Relaxed structures: P63/mmc Co(10-10) on I4/m Zr5Te4(110)

6 cells of Co(10-10) on 2 of Zr5Te4(110), with [0001] along [001]; the film is strained by +3.3% and −3.3% in the plane and +0.0% along its normal. The learned potential PET-MAD placed the film on the substrate, for up to three pairs of terminations. DFT then relaxed up to 6 Å on each side of the interface, with the rest of the substrate held and the rest of the film rigid, and the same atoms of each slab alone.

The interface (Co72Te16Zr20), relaxed in r2SCAN+rVV10:
108
Lattice="3.8696 0 0 0 15.2794 0 0 0 40.32" pbc="T T F"
Te 3.868 1.68 7.166
Te 1.934 9.32 7.166
Zr 3.867 7.187 7.521
Zr 1.933 14.827 7.521
Te 1.934 5.065 7.947
Te 3.869 12.704 7.947
Zr 1.936 2.435 9.25
Zr 0.001 10.075 9.25
Zr 1.934 7.628 9.77
Zr 3.869 15.268 9.77
Zr 0.002 5.177 10.173
Zr 1.937 12.817 10.173
Te 0 2.544 11.478
Te 1.935 10.184 11.478
Zr 1.935 0.447 12.188
Zr 0 8.086 12.188
Te 1.935 5.884 12.266
Te 0 13.523 12.266
Te 1.935 1.756 14.817
Te 0 9.396 14.817
Zr 1.935 7.193 14.895
Zr 0 14.833 14.895
Te 3.838 5.082 15.527
Te 1.969 12.721 15.529
Zr 0.077 2.467 16.925
Zr 1.862 10.106 16.928
Zr 3.761 7.625 17.332
Zr 2.048 15.264 17.332
Zr 1.883 5.108 17.688
Zr 0.056 12.746 17.692
Te 2.107 2.525 19.133
Te 3.706 10.162 19.134
Te 3.759 5.791 19.756
Te 2.055 13.43 19.762
Zr 0.232 0.431 19.919
Zr 1.712 8.071 19.931
Co 2.818 1.97 21.758
Co 3.04 9.605 21.755
Co 2.934 4.494 21.898
Co 3.057 7.098 21.92
Co 2.924 12.134 21.892
Co 2.799 14.738 21.926
Co 0.905 0.743 22.544
Co 0.942 3.212 22.501
Co 1.058 5.814 22.501
Co 1.082 8.382 22.548
Co 1.047 10.849 22.499
Co 0.93 13.451 22.498
Co 2.903 3.222 23.931
Co 2.959 10.859 23.927
Co 2.891 0.71 23.959
Co 2.947 5.779 23.962
Co 2.971 8.349 23.958
Co 2.915 13.416 23.961
Co 0.977 1.99 24.639
Co 0.995 4.51 24.601
Co 1.016 7.048 24.616
Co 1.016 9.63 24.64
Co 0.998 12.149 24.6
Co 0.976 14.687 24.613
Co 2.919 1.967 26.082
Co 2.931 4.504 26.068
Co 2.945 7.059 26.075
Co 2.945 9.607 26.08
Co 2.932 12.143 26.067
Co 2.918 14.698 26.074
Co 0.989 0.689 26.747
Co 1 5.78 26.743
Co 1.005 8.33 26.748
Co 0.994 13.419 26.742
Co 0.992 3.246 26.751
Co 1.002 10.886 26.751
Co 2.932 0.688 28.181
Co 2.932 3.234 28.181
Co 2.932 5.781 28.181
Co 2.932 8.328 28.181
Co 2.932 10.874 28.181
Co 2.932 13.421 28.181
Co 0.997 1.961 28.893
Co 0.997 4.508 28.893
Co 0.997 7.054 28.893
Co 0.997 9.601 28.893
Co 0.997 12.147 28.893
Co 0.997 14.694 28.893
Co 2.932 1.961 30.317
Co 2.932 4.508 30.317
Co 2.932 7.054 30.317
Co 2.932 9.601 30.317
Co 2.932 12.147 30.317
Co 2.932 14.694 30.317
Co 0.997 0.688 31.03
Co 0.997 3.234 31.03
Co 0.997 5.781 31.03
Co 0.997 8.328 31.03
Co 0.997 10.874 31.03
Co 0.997 13.421 31.03
Co 2.932 0.688 32.454
Co 2.932 3.234 32.454
Co 2.932 5.781 32.454
Co 2.932 8.328 32.454
Co 2.932 10.874 32.454
Co 2.932 13.421 32.454
Co 0.997 1.961 33.166
Co 0.997 4.508 33.166
Co 0.997 7.054 33.166
Co 0.997 9.601 33.166
Co 0.997 12.147 33.166
Co 0.997 14.694 33.166

The strained slab of P63/mmc Co(10-10) alone (Co72), relaxed in r2SCAN+rVV10:
72
Lattice="3.8696 0 0 0 15.2794 0 0 0 25.6" pbc="T T F"
Co 2.933 1.963 7.24
Co 2.933 4.51 7.24
Co 2.933 7.056 7.24
Co 2.933 9.603 7.24
Co 2.933 12.149 7.24
Co 2.933 14.696 7.24
Co 0.999 0.69 7.805
Co 0.999 3.236 7.805
Co 0.999 5.783 7.805
Co 0.999 8.33 7.805
Co 0.999 10.876 7.805
Co 0.999 13.423 7.805
Co 2.933 0.69 9.274
Co 2.933 3.236 9.274
Co 2.933 5.783 9.274
Co 2.933 8.33 9.274
Co 2.933 10.876 9.274
Co 2.933 13.423 9.274
Co 0.999 1.963 9.937
Co 0.999 4.51 9.937
Co 0.999 7.056 9.937
Co 0.999 9.603 9.937
Co 0.999 12.149 9.937
Co 0.999 14.696 9.937
Co 2.933 1.963 11.408
Co 2.933 4.51 11.408
Co 2.933 7.056 11.408
Co 2.933 9.603 11.408
Co 2.933 12.149 11.408
Co 2.933 14.696 11.408
Co 0.999 0.69 12.077
Co 0.999 3.236 12.077
Co 0.999 5.783 12.077
Co 0.999 8.33 12.077
Co 0.999 10.876 12.077
Co 0.999 13.423 12.077
Co 2.933 0.69 13.512
Co 2.933 3.236 13.512
Co 2.933 5.783 13.512
Co 2.933 8.33 13.512
Co 2.933 10.876 13.512
Co 2.933 13.423 13.512
Co 0.999 1.963 14.224
Co 0.999 4.51 14.224
Co 0.999 7.056 14.224
Co 0.999 9.603 14.224
Co 0.999 12.149 14.224
Co 0.999 14.696 14.224
Co 2.933 1.963 15.649
Co 2.933 4.51 15.649
Co 2.933 7.056 15.649
Co 2.933 9.603 15.649
Co 2.933 12.149 15.649
Co 2.933 14.696 15.649
Co 0.999 0.69 16.361
Co 0.999 3.236 16.361
Co 0.999 5.783 16.361
Co 0.999 8.33 16.361
Co 0.999 10.876 16.361
Co 0.999 13.423 16.361
Co 2.933 0.69 17.785
Co 2.933 3.236 17.785
Co 2.933 5.783 17.785
Co 2.933 8.33 17.785
Co 2.933 10.876 17.785
Co 2.933 13.423 17.785
Co 0.999 1.963 18.498
Co 0.999 4.51 18.498
Co 0.999 7.056 18.498
Co 0.999 9.603 18.498
Co 0.999 12.149 18.498
Co 0.999 14.696 18.498
